Relaxed structures from a DFT study of these cases:
- H2O adsorbed on a full inhibitor layer of hexafluoroacetylacetone (enol) (bound by Hhfac + OH* → C5HO2F6* + H2O; 2.5 per nm²) on amorphous HfO2 with 6.7 OH per nm²
- the reaction C5HF6O2* + H2O → Hhfac + OH* at a full inhibitor layer of hexafluoroacetylacetone (enol) (bound by Hhfac + OH* → C5HO2F6* + H2O; 2.5 per nm²) on amorphous HfO2 with 6.7 OH per nm²

They can include metastable forms and reference structures, such as a clean host or a free molecule. Learned potentials proposed many of the starting structures, and made any amorphous part.

A slab (C15F18H16Hf28O67), relaxed in r2SCAN+rVV10 with the first 49 atoms held:
144
Lattice="11.0452 0 0 -0.3012 10.8186 0 0 0 30" pbc="T T F"
H 3.936 6.808 6
O 4.147 7.473 6.655
H 0.503 1.544 7.021
H 2.618 3.776 7.005
O 1.034 0.885 7.479
O 1.971 3.436 7.627
H 6.892 8.544 7.691
O 1.544 9.102 7.87
O 9.528 8.735 8.066
Hf 3.057 7.979 8.209
H 4.377 10.627 8.22
O 2.018 6.307 8.3
O 4.565 9.685 8.312
O 6.901 8.257 8.61
Hf -0.088 9.996 8.559
O 10.165 4.413 8.75
Hf 2.333 1.742 8.914
O 4.261 1.958 8.916
Hf 1.026 4.792 8.981
H 6.879 6.044 8.958
O 9.872 0.572 9.287
O 6.962 5.309 9.578
O 7.571 2.533 9.751
Hf 8.725 8.243 9.782
O 1.72 0.124 9.932
Hf 5.617 9.168 10.042
O 1.548 3.061 10.13
Hf 8.717 4.309 10.109
O 3.958 7.954 10.117
Hf 5.618 2.347 10.356
O 9.403 6.454 10.389
O 10.53 9.066 10.431
O 5.564 0.263 10.567
Hf 8.797 1.012 10.78
O 7.66 9.826 10.836
O 0.983 5.385 10.872
O 5.046 4.194 10.951
O 6.887 7.56 10.973
O 9.74 2.813 11.216
Hf 6.206 5.764 11.69
O 1.466 8.172 11.661
Hf 0.733 10.249 11.7
Hf -0.152 6.857 11.828
Hf 0.517 3.438 11.92
O 7.726 4.499 11.956
O 4.279 2.079 12.061
O 6.846 1.814 12.203
Hf 3.387 7.977 12.179
O 5.192 9.052 12.168
O 9.971 0.182 12.243
O 1.005 1.503 12.35
O 4.192 6.145 12.387
O 10.28 5.043 12.597
O 2.792 10.16 12.562
Hf 5.17 0.308 12.651
Hf 7.377 8.721 12.746
Hf 4.045 3.924 12.834
O 9.406 8.121 12.78
O 2.058 4.125 13.207
O 6.842 6.864 13.442
O 6.673 10.467 13.546
Hf 7.408 3.19 13.61
O 5.779 4.359 13.64
O 0.432 9.904 13.706
O 0.394 6.87 13.905
Hf 10.736 1.071 13.968
O -0.051 3.155 14.196
O 8.814 1.778 14.283
O 3.043 8.07 14.279
O 4.378 0.247 14.518
Hf 10.259 5.142 14.576
O 3.771 2.786 14.669
Hf 10.138 8.623 14.718
Hf 2.239 10.126 14.716
O 8.276 4.771 14.808
O 7.912 8.717 14.854
O 1.516 1.194 15.047
Hf 1.88 3.303 15.101
H 4.885 7.35 15.134
Hf 7.845 0.233 15.236
O 6.509 1.981 15.172
Hf 7.512 6.716 15.339
O 9.583 10.518 15.314
Hf 1.85 6.863 15.414
O 3.246 5.248 15.55
O 9.537 6.844 15.614
O 0.797 5.03 15.824
O 5.455 7.003 15.846
O 0.925 8.643 15.848
Hf 4.735 1.563 16.038
O 5.896 10.728 16.52
H 6.136 3.666 16.66
H 5.504 9.869 16.708
O 3.08 10.56 16.651
O 5.186 3.65 16.838
Hf 4.481 5.574 16.994
O 2.702 2.521 17.072
F 0.072 2.733 17.231
O 7.03 5.506 17.187
O 2.957 7.168 17.187
O 8.585 0.725 17.348
O 7.828 8.082 17.382
H 2.452 10.563 17.38
H 9.419 0.273 17.529
H 3.077 8.074 17.487
F 0.39 0.644 17.729
H 7.946 0.486 18.029
C 0.651 1.911 18.121
C 2.172 2.075 18.141
F 7.626 3.028 18.179
O 5.01 1.503 18.326
C 7.72 5.383 18.263
C 8.413 7.669 18.391
O 3.213 4.896 18.644
F 10.114 9.274 18.558
C 8.516 6.337 18.837
O 5.223 6.745 18.763
C 7.532 4.066 19.014
F 0.609 4.767 19.163
C 4.243 1.531 19.293
C 2.833 1.63 19.261
F 0.062 2.085 19.303
C 9.092 8.745 19.258
F 6.309 4.041 19.582
C 2.783 5.546 19.631
F 8.246 9.747 19.552
H 9.062 6.108 19.736
C 4.618 7.099 19.803
F 5.379 9.318 19.794
F 8.434 3.892 19.985
H 2.266 1.414 20.155
C 1.427 5.07 20.175
C 3.401 6.613 20.274
F 9.586 8.277 20.406
F 6.188 1.249 20.644
C 5.321 8.223 20.573
C 4.877 1.462 20.697
F 1.579 3.975 20.939
F 0.823 6.005 20.923
F 6.578 7.866 20.877
H 2.949 7.048 21.15
F 4.66 2.618 21.349
F 4.313 0.483 21.426
F 4.701 8.55 21.709

A slab (C15F18H16Hf28O67), relaxed in r2SCAN+rVV10 with the first 49 atoms held:
144
Lattice="11.0452 0 0 -0.3012 10.8186 0 0 0 30" pbc="T T F"
H 3.936 6.808 6
O 4.147 7.473 6.655
H 0.503 1.544 7.021
H 2.618 3.776 7.005
O 1.034 0.885 7.479
O 1.971 3.436 7.627
H 6.892 8.544 7.691
O 1.544 9.102 7.87
O 9.528 8.735 8.066
Hf 3.057 7.979 8.209
H 4.377 10.627 8.22
O 2.018 6.307 8.3
O 4.565 9.685 8.312
O 6.901 8.257 8.61
Hf -0.088 9.996 8.559
O 10.165 4.413 8.75
Hf 2.333 1.742 8.914
O 4.261 1.958 8.916
Hf 1.026 4.792 8.981
H 6.879 6.044 8.958
O 9.872 0.572 9.287
O 6.962 5.309 9.578
O 7.571 2.533 9.751
Hf 8.725 8.243 9.782
O 1.72 0.124 9.932
Hf 5.617 9.168 10.042
O 1.548 3.061 10.13
Hf 8.717 4.309 10.109
O 3.958 7.954 10.117
Hf 5.618 2.347 10.356
O 9.403 6.454 10.389
O 10.53 9.066 10.431
O 5.564 0.263 10.567
Hf 8.797 1.012 10.78
O 7.66 9.826 10.836
O 0.983 5.385 10.872
O 5.046 4.194 10.951
O 6.887 7.56 10.973
O 9.74 2.813 11.216
Hf 6.206 5.764 11.69
O 1.466 8.172 11.661
Hf 0.733 10.249 11.7
Hf -0.152 6.857 11.828
Hf 0.517 3.438 11.92
O 7.726 4.499 11.956
O 4.279 2.079 12.061
O 6.846 1.814 12.203
Hf 3.387 7.977 12.179
O 5.192 9.052 12.168
O 9.975 0.182 12.243
O 1.006 1.505 12.349
O 4.188 6.145 12.385
Hf 5.176 0.31 12.648
O 10.285 5.042 12.601
O 2.793 10.159 12.564
Hf 7.377 8.718 12.746
Hf 4.046 3.924 12.83
O 9.404 8.119 12.78
O 2.058 4.122 13.214
O 6.832 6.868 13.451
O 6.676 10.468 13.539
Hf 7.41 3.196 13.609
O 5.78 4.364 13.625
O 0.431 9.905 13.708
O 0.384 6.874 13.911
Hf 10.742 1.072 13.969
O -0.046 3.156 14.206
O 8.82 1.778 14.263
O 3.036 8.062 14.279
O 4.379 0.26 14.514
Hf 10.258 5.144 14.582
O 3.787 2.805 14.673
Hf 10.134 8.627 14.722
Hf 2.244 10.131 14.713
O 8.275 4.784 14.794
O 7.918 8.72 14.851
O 1.536 1.193 15.037
Hf 1.888 3.308 15.109
H 4.903 7.292 15.146
Hf 7.856 0.234 15.225
O 6.52 1.987 15.16
Hf 7.517 6.717 15.349
O 9.585 10.527 15.331
Hf 1.837 6.873 15.419
O 3.221 5.233 15.573
O 9.535 6.853 15.637
O 0.79 5.033 15.832
O 5.461 6.955 15.872
O 0.916 8.645 15.853
Hf 4.76 1.573 16.024
O 5.907 10.725 16.497
O 3.102 10.519 16.646
H 5.522 9.868 16.702
O 5.23 3.691 16.862
H 6.196 3.722 16.852
Hf 4.44 5.567 17.015
O 2.791 2.479 17.06
F 0.207 2.653 17.159
O 7.19 5.515 17.236
O 2.962 7.2 17.179
O 8.515 0.918 17.309
H 3.107 8.12 17.429
O 7.67 8.204 17.386
H 2.478 10.5 17.378
H 9.334 0.486 17.583
F 0.493 0.569 17.682
H 7.831 0.702 17.957
F 8.999 3.497 18.044
C 0.753 1.831 18.074
C 2.267 2.015 18.124
O 5.095 1.498 18.299
C 7.897 5.519 18.305
C 8.204 7.893 18.458
O 3.081 4.873 18.599
F 9.755 9.639 18.745
O 5.143 6.652 18.844
C 8.18 4.138 18.886
C 8.448 6.597 18.942
F 7.058 3.41 19.004
F 0.462 4.735 19.052
F 0.135 2.015 19.238
C 4.339 1.514 19.276
C 2.927 1.585 19.25
C 8.692 9.057 19.342
F 7.75 10.002 19.486
C 2.62 5.521 19.574
F 5.005 9.335 19.692
C 4.453 7.067 19.81
H 8.993 6.453 19.859
H 2.361 1.355 20.14
F 8.765 4.174 20.089
C 1.253 5.04 20.082
C 3.214 6.595 20.227
C 5.046 8.28 20.533
F 6.265 1.08 20.615
F 9.08 8.678 20.561
C 5.008 1.508 20.663
F 1.399 3.944 20.847
F 0.627 5.969 20.821
F 6.323 8.064 20.868
F 5.011 2.767 21.145
H 2.716 7.058 21.063
F 4.332 0.744 21.535
F 4.379 8.614 21.641

A slab (C15F18H14Hf28O66), relaxed in r2SCAN+rVV10 with the first 49 atoms held:
141
Lattice="11.0452 0 0 -0.3012 10.8186 0 0 0 30" pbc="T T F"
H 3.936 6.808 6
O 4.147 7.473 6.655
H 0.503 1.544 7.021
H 2.618 3.776 7.005
O 1.034 0.885 7.479
O 1.971 3.436 7.627
H 6.892 8.544 7.691
O 1.544 9.102 7.87
O 9.528 8.735 8.066
Hf 3.057 7.979 8.209
H 4.377 10.627 8.22
O 2.018 6.307 8.3
O 4.565 9.685 8.312
O 6.901 8.257 8.61
Hf -0.088 9.996 8.559
O 10.165 4.413 8.75
Hf 2.333 1.742 8.914
O 4.261 1.958 8.916
Hf 1.026 4.792 8.981
H 6.879 6.044 8.958
O 9.872 0.572 9.287
O 6.962 5.309 9.578
O 7.571 2.533 9.751
Hf 8.725 8.243 9.782
O 1.72 0.124 9.932
Hf 5.617 9.168 10.042
O 1.548 3.061 10.13
Hf 8.717 4.309 10.109
O 3.958 7.954 10.117
Hf 5.618 2.347 10.356
O 9.403 6.454 10.389
O 10.53 9.066 10.431
O 5.564 0.263 10.567
Hf 8.797 1.012 10.78
O 7.66 9.826 10.836
O 0.983 5.385 10.872
O 5.046 4.194 10.951
O 6.887 7.56 10.973
O 9.74 2.813 11.216
Hf 6.206 5.764 11.69
O 1.466 8.172 11.661
Hf 0.733 10.249 11.7
Hf -0.152 6.857 11.828
Hf 0.517 3.438 11.92
O 7.726 4.499 11.956
O 4.279 2.079 12.061
O 6.846 1.814 12.203
Hf 3.387 7.977 12.179
O 5.192 9.052 12.168
O 9.957 0.184 12.26
O 0.996 1.499 12.349
O 4.188 6.144 12.384
O 10.282 5.042 12.595
O 2.791 10.172 12.576
Hf 5.155 0.312 12.653
Hf 7.389 8.709 12.729
Hf 4.047 3.924 12.839
O 9.413 8.122 12.778
O 2.063 4.119 13.208
O 6.844 6.862 13.428
O 6.685 10.469 13.507
Hf 7.404 3.19 13.608
O 5.779 4.366 13.64
O 0.425 9.91 13.714
O 0.394 6.871 13.905
Hf 10.741 1.072 13.983
O -0.044 3.155 14.196
O 8.82 1.79 14.303
O 3.045 8.059 14.274
O 4.428 0.195 14.55
Hf 10.26 5.146 14.574
O 3.772 2.763 14.682
Hf 10.138 8.634 14.728
Hf 2.246 10.123 14.735
O 8.279 4.772 14.798
O 7.908 8.728 14.825
O 1.524 1.183 15.044
O 6.481 1.951 15.093
Hf 1.881 3.304 15.114
H 4.871 7.335 15.12
Hf 7.838 0.208 15.164
Hf 7.504 6.711 15.325
Hf 1.856 6.855 15.415
O 9.555 10.533 15.359
O 3.239 5.217 15.557
O 9.532 6.854 15.604
O 0.792 5.033 15.827
O 5.448 6.964 15.814
O 0.939 8.643 15.841
Hf 4.747 1.559 16.049
O 6.426 0.057 16.66
H 6.171 3.654 16.708
O 3.103 10.583 16.657
O 5.212 3.627 16.832
Hf 4.497 5.551 16.987
O 2.647 2.53 17.079
F 0.009 2.69 17.17
O 7.052 5.483 17.154
O 2.976 7.154 17.174
H 5.977 10.118 17.234
O 7.74 8.07 17.303
H 2.505 10.593 17.411
H 3.116 8.06 17.47
F 0.284 0.614 17.744
F 7.885 3.027 17.985
C 0.571 1.874 18.09
C 2.094 2.045 18.12
C 7.809 5.382 18.192
O 4.935 1.522 18.338
C 8.399 7.706 18.285
F 10.386 8.899 18.514
O 3.265 4.884 18.659
C 8.567 6.378 18.743
O 5.246 6.747 18.725
C 7.762 4.02 18.883
F 8.552 9.994 18.919
C 9.152 8.812 19.047
C 2.743 1.583 19.241
F 0.652 4.773 19.162
C 4.154 1.524 19.295
F -0.013 2.113 19.265
F 6.576 3.873 19.502
F 5.015 9.454 19.529
C 2.821 5.554 19.63
H 9.182 6.177 19.606
C 4.612 7.16 19.727
F 8.723 3.87 19.795
H 2.166 1.34 20.121
C 1.472 5.066 20.178
C 3.414 6.66 20.228
C 5.22 8.412 20.37
F 9.295 8.545 20.352
F 6.539 8.282 20.538
F 6.063 1.171 20.684
C 4.779 1.502 20.704
F 1.63 3.963 20.925
F 0.867 5.99 20.938
H 2.944 7.131 21.076
F 4.665 2.728 21.252
F 4.128 0.643 21.508
F 4.675 8.719 21.547

A slab (C10F12H14Hf28O65), relaxed in r2SCAN+rVV10 with the first 49 atoms held:
129
Lattice="11.0452 0 0 -0.3012 10.8186 0 0 0 30" pbc="T T F"
H 3.936 6.808 6
O 4.147 7.473 6.655
H 0.503 1.544 7.021
H 2.618 3.776 7.005
O 1.034 0.885 7.479
O 1.971 3.436 7.627
H 6.892 8.544 7.691
O 1.544 9.102 7.87
O 9.528 8.735 8.066
Hf 3.057 7.979 8.209
H 4.377 10.627 8.22
O 2.018 6.307 8.3
O 4.565 9.685 8.312
O 6.901 8.257 8.61
Hf -0.088 9.996 8.559
O 10.165 4.413 8.75
Hf 2.333 1.742 8.914
O 4.261 1.958 8.916
Hf 1.026 4.792 8.981
H 6.879 6.044 8.958
O 9.872 0.572 9.287
O 6.962 5.309 9.578
O 7.571 2.533 9.751
Hf 8.725 8.243 9.782
O 1.72 0.124 9.932
Hf 5.617 9.168 10.042
O 1.548 3.061 10.13
Hf 8.717 4.309 10.109
O 3.958 7.954 10.117
Hf 5.618 2.347 10.356
O 9.403 6.454 10.389
O 10.53 9.066 10.431
O 5.564 0.263 10.567
Hf 8.797 1.012 10.78
O 7.66 9.826 10.836
O 0.983 5.385 10.872
O 5.046 4.194 10.951
O 6.887 7.56 10.973
O 9.74 2.813 11.216
Hf 6.206 5.764 11.69
O 1.466 8.172 11.661
Hf 0.733 10.249 11.7
Hf -0.152 6.857 11.828
Hf 0.517 3.438 11.92
O 7.726 4.499 11.956
O 4.279 2.079 12.061
O 6.846 1.814 12.203
Hf 3.387 7.977 12.179
O 5.192 9.052 12.168
O 9.937 0.157 12.273
O 0.966 1.463 12.334
O 4.192 6.122 12.344
O 10.3 5.036 12.588
O 2.803 10.162 12.557
Hf 5.185 0.323 12.672
Hf 7.396 8.668 12.737
Hf 4.048 4.004 12.786
O 9.425 8.093 12.792
O 2.102 3.782 13.156
O 6.798 6.844 13.464
O 6.722 10.425 13.469
Hf 7.4 3.128 13.653
O 0.451 9.907 13.726
O 5.719 4.247 13.751
O 0.41 6.841 13.893
Hf 10.76 1.058 13.979
O -0.081 3.154 14.192
O 8.859 1.767 14.289
O 3.049 8.09 14.268
O 4.412 0.217 14.543
Hf 10.247 5.137 14.567
O 8.275 4.78 14.737
Hf 10.167 8.617 14.741
Hf 2.283 10.102 14.725
O 7.938 8.698 14.84
O 3.177 5.225 14.861
O 6.523 1.769 14.986
Hf 7.889 0.155 15.123
O 1.546 1.234 15.077
Hf 1.827 3.295 15.111
H 4.994 6.809 15.12
O 3.836 2.885 15.312
Hf 7.541 6.675 15.393
Hf 1.877 6.83 15.375
O 9.608 10.513 15.37
O 9.571 6.842 15.635
O 0.789 4.996 15.815
O 5.497 6.406 15.851
O 0.969 8.602 15.851
Hf 4.92 1.353 16.231
Hf 4.35 4.759 16.411
O 3.099 10.537 16.635
O 6.244 10.737 16.675
O 5.736 3.347 16.878
O 3.008 6.458 17.089
O 7.631 5.384 17.217
H 6.186 9.922 17.185
O 2.602 3.681 17.327
O 7.387 8.043 17.279
H 2.516 10.572 17.398
F 0.388 2.407 17.584
H 6.061 3.309 17.784
H 3.297 7.058 17.78
O 4.605 1.549 18.233
F 9.048 3.384 18.307
C 8.096 5.537 18.368
C 7.897 7.915 18.42
C 2.278 3.457 18.531
F 8.659 10.149 18.534
O 4.665 5.107 18.575
C 1.135 2.449 18.699
H 4.346 0.798 18.77
F 1.622 1.213 18.903
C 8.342 6.741 19.02
C 8.365 4.215 19.101
C 7.971 9.223 19.221
F 7.205 3.598 19.415
F 6.729 9.703 19.425
C 3.99 4.82 19.59
F 0.35 2.75 19.731
C 2.855 4.008 19.661
H 8.757 6.755 20.014
F 9.052 4.378 20.236
F 8.555 9.08 20.414
H 2.431 3.778 20.625
F 4.087 6.808 20.818
C 4.472 5.516 20.872
F 5.801 5.494 20.976
F 3.954 4.981 21.982

A slab (C10F12H14Hf28O65), relaxed in r2SCAN+rVV10 with the first 49 atoms held:
129
Lattice="11.0452 0 0 -0.3012 10.8186 0 0 0 30" pbc="T T F"
H 3.936 6.808 6
O 4.146 7.474 6.655
H 0.503 1.544 7.021
H 2.618 3.776 7.005
O 1.034 0.885 7.479
O 1.971 3.436 7.627
H 6.892 8.544 7.691
O 1.544 9.102 7.87
O 9.528 8.735 8.066
Hf 3.057 7.979 8.209
H 4.377 10.627 8.22
O 2.018 6.307 8.3
O 4.565 9.685 8.312
O 6.901 8.256 8.61
Hf -0.088 9.996 8.558
O 10.165 4.413 8.75
Hf 2.333 1.742 8.914
O 4.261 1.958 8.916
Hf 1.026 4.792 8.981
H 6.879 6.044 8.958
O 9.872 0.572 9.287
O 6.962 5.309 9.578
O 7.57 2.533 9.751
Hf 8.725 8.243 9.782
O 1.72 0.124 9.932
Hf 5.617 9.168 10.042
O 1.548 3.061 10.13
Hf 8.717 4.309 10.109
O 3.958 7.954 10.117
Hf 5.618 2.347 10.356
O 9.403 6.454 10.39
O 10.53 9.066 10.431
O 5.564 0.263 10.567
Hf 8.797 1.012 10.78
O 7.66 9.826 10.836
O 0.983 5.385 10.872
O 5.046 4.194 10.951
O 6.887 7.56 10.973
O 9.74 2.813 11.216
Hf 6.206 5.764 11.69
O 1.466 8.172 11.661
Hf 0.732 10.249 11.7
Hf -0.152 6.857 11.828
Hf 0.517 3.438 11.92
O 7.726 4.499 11.956
O 4.279 2.08 12.061
O 6.846 1.814 12.203
Hf 3.387 7.977 12.179
O 5.192 9.052 12.168
O 9.955 0.153 12.258
O 0.976 1.469 12.335
O 4.188 6.122 12.346
O 10.295 5.037 12.581
O 2.814 10.165 12.557
Hf 5.161 0.313 12.664
Hf 4.044 4.007 12.762
O 9.413 8.093 12.794
Hf 7.383 8.671 12.753
O 2.102 3.802 13.17
O 6.778 6.845 13.48
O 6.696 10.431 13.498
Hf 7.407 3.126 13.636
O 5.718 4.219 13.701
O 0.459 9.907 13.729
O 0.406 6.847 13.892
Hf 10.764 1.052 13.974
O 10.952 3.153 14.184
O 8.859 1.748 14.255
O 3.035 8.098 14.26
O 4.398 0.3 14.533
Hf 10.236 5.143 14.559
O 8.262 4.766 14.745
Hf 10.168 8.614 14.745
Hf 2.29 10.12 14.743
O 3.186 5.213 14.945
O 7.927 8.696 14.853
Hf 7.892 0.163 15.14
O 1.541 1.235 15.081
O 6.574 1.833 15.081
Hf 1.805 3.301 15.12
H 5.03 6.509 15.113
Hf 7.529 6.666 15.411
Hf 1.883 6.835 15.379
O 9.605 10.513 15.368
O 3.804 2.886 15.454
O 9.556 6.836 15.627
O 0.767 5.01 15.798
O 5.524 6.201 15.895
O 0.958 8.599 15.857
Hf 4.936 1.353 16.268
Hf 4.245 4.685 16.577
O 3.173 10.498 16.616
O 6.267 10.76 16.719
H 6.687 3.597 16.807
O 5.769 3.393 17.023
O 2.978 6.481 17.122
O 7.713 5.293 17.221
H 6.163 9.951 17.231
O 2.396 3.613 17.346
O 7.36 7.96 17.287
F 0.036 2.519 17.427
H 2.75 10.524 17.479
H 3.103 7.011 17.912
O 4.353 1.492 18.204
F 1.297 1.049 18.398
F 8.537 3.124 18.429
C 8.054 5.448 18.414
C 7.834 7.831 18.447
C 0.829 2.294 18.5
C 1.975 3.312 18.502
F 8.641 10.046 18.554
H 4.903 2.059 18.752
O 4.324 4.953 18.76
C 8.24 6.66 19.074
C 8.219 4.15 19.224
C 7.913 9.147 19.235
F 6.679 9.657 19.4
F 0.081 2.37 19.598
C 2.458 3.814 19.696
C 3.577 4.653 19.721
F 7.078 3.84 19.858
H 8.596 6.681 20.091
F 9.178 4.275 20.155
F 8.462 9.005 20.444
H 1.968 3.55 20.619
C 3.93 5.361 21.038
F 3.459 6.623 20.97
F 5.246 5.426 21.228
F 3.377 4.773 22.104

A slab (C15F18H16Hf28O67), relaxed in r2SCAN+rVV10 with the first 49 atoms held:
144
Lattice="11.0452 0 0 -0.3012 10.8186 0 0 0 30" pbc="T T F"
H 3.936 6.808 6
O 4.147 7.473 6.655
H 0.503 1.544 7.021
H 2.618 3.776 7.005
O 1.034 0.885 7.479
O 1.971 3.436 7.627
H 6.892 8.544 7.691
O 1.544 9.102 7.87
O 9.528 8.735 8.066
Hf 3.057 7.979 8.209
H 4.377 10.627 8.22
O 2.018 6.307 8.3
O 4.565 9.685 8.312
O 6.901 8.257 8.61
Hf -0.088 9.996 8.559
O 10.165 4.413 8.75
Hf 2.333 1.742 8.914
O 4.261 1.958 8.916
Hf 1.026 4.792 8.981
H 6.879 6.044 8.958
O 9.872 0.572 9.287
O 6.962 5.309 9.578
O 7.571 2.533 9.751
Hf 8.725 8.243 9.782
O 1.72 0.124 9.932
Hf 5.617 9.168 10.042
O 1.548 3.061 10.13
Hf 8.717 4.309 10.109
O 3.958 7.954 10.117
Hf 5.618 2.347 10.356
O 9.403 6.454 10.389
O 10.53 9.066 10.431
O 5.564 0.263 10.567
Hf 8.797 1.012 10.78
O 7.66 9.826 10.836
O 0.983 5.385 10.872
O 5.046 4.194 10.951
O 6.887 7.56 10.973
O 9.74 2.813 11.216
Hf 6.206 5.764 11.69
O 1.466 8.172 11.661
Hf 0.733 10.249 11.7
Hf -0.152 6.857 11.828
Hf 0.517 3.438 11.92
O 7.726 4.499 11.956
O 4.279 2.079 12.061
O 6.846 1.814 12.203
Hf 3.387 7.977 12.179
O 5.192 9.052 12.168
O 9.983 0.188 12.243
O 1.015 1.508 12.359
O 4.192 6.14 12.391
Hf 5.15 0.304 12.648
O 10.283 5.042 12.594
O 2.796 10.179 12.561
Hf 7.389 8.7 12.723
O 9.413 8.125 12.765
Hf 4.053 3.918 12.851
O 2.074 4.108 13.224
O 6.848 6.846 13.42
O 6.703 10.469 13.469
Hf 7.414 3.185 13.615
O 5.775 4.344 13.671
O 0.438 9.924 13.715
O 0.39 6.877 13.897
Hf 10.763 1.085 13.98
O -0.029 3.168 14.202
O 8.845 1.795 14.251
O 3.032 8.081 14.262
O 4.449 0.162 14.545
Hf 10.262 5.148 14.574
Hf 10.134 8.628 14.713
Hf 2.249 10.136 14.733
O 3.764 2.757 14.788
O 8.286 4.766 14.8
O 7.904 8.715 14.819
Hf 7.867 0.195 15.118
O 1.526 1.208 15.097
O 6.547 1.932 15.144
Hf 1.885 3.328 15.144
H 4.863 7.391 15.097
Hf 7.49 6.685 15.316
O 9.562 10.526 15.318
Hf 1.846 6.877 15.405
O 3.244 5.264 15.527
O 9.521 6.852 15.595
O 0.786 5.061 15.837
O 5.444 7.02 15.786
O 0.913 8.647 15.836
Hf 4.839 1.499 16.077
O 3.087 10.549 16.637
O 6.19 10.686 16.599
F 10.458 2.207 16.887
H 6.002 9.788 16.895
Hf 4.47 5.611 16.979
O 4.805 3.605 17.104
O 6.882 5.446 17.113
O 3.022 7.272 17.111
O 7.74 7.998 17.32
H 3.212 8.205 17.27
O 1.96 2.83 17.4
H 2.575 10.621 17.448
F 0.005 0.248 17.651
C -0.021 1.553 17.91
F 7.645 2.917 17.925
H 5.085 3.139 17.918
O 4.93 1.41 18.146
C 7.647 5.274 18.137
C 1.409 2.045 18.188
C 8.36 7.566 18.299
H 5.487 0.689 18.448
O 3.043 5.142 18.622
F 10.404 8.634 18.644
C 8.456 6.218 18.707
C 7.571 3.907 18.815
O 5.189 6.761 18.791
F 10.251 1.746 18.988
F 0.398 5.216 18.968
F 8.616 9.809 19.048
C 9.148 8.593 19.133
H 3.327 3.612 19.219
C 1.96 1.463 19.352
F 6.4 3.796 19.48
C 2.58 5.904 19.526
H 9.056 5.962 19.564
F 8.547 3.738 19.714
C 4.541 7.275 19.728
F 5.3 9.49 19.703
H 1.444 0.603 19.756
C 3.056 1.905 20.04
O 3.671 3.037 19.95
C 1.182 5.503 20.011
C 3.228 6.973 20.113
F 9.24 8.26 20.428
C 5.294 8.384 20.476
F 0.592 6.464 20.729
F 6.563 8.032 20.695
F 1.255 4.399 20.78
H 2.754 7.528 20.906
C 3.564 1.107 21.235
F 2.795 10.67 21.219
F 4.893 1.065 21.258
F 4.739 8.697 21.647
F 3.144 1.686 22.371
